Relaxed structures: Fe7Al2

In Fe7Al2, every Fe atom was replaced by Mn, Co, Ni or Ru. Each began in the structure of Fe7Al2, and the atoms and the lattice relaxed within its symmetry.

Ru7Al2 (P-3m1), spin-polarized, relaxed in r2SCAN (VASP) (doubtful):
{"group": "P-3m1", "cell": {"a": 4.284, "c": 7.831}, "sites": [["Al", "2d", "1/3", "2/3", 0.7958], ["Ru", "1a", 0, 0, 0], ["Ru", "2c", 0, 0, 0.335], ["Ru", "2d", "1/3", "2/3", 0.1216], ["Ru", "2d", "1/3", "2/3", 0.4785]]}

Ru7Al2 (P-3m1), held on the lattice of Fe7Al2, spin-polarized, relaxed in PBEsol (VASP):
{"group": "P-3m1", "cell": {"a": 4.01, "c": 7.333}, "sites": [["Al", "2d", "1/3", "2/3", 0.7973], ["Ru", "1a", 0, 0, 0], ["Ru", "2c", 0, 0, 0.3318], ["Ru", "2d", "1/3", "2/3", 0.1257], ["Ru", "2d", "1/3", "2/3", 0.4763]]}
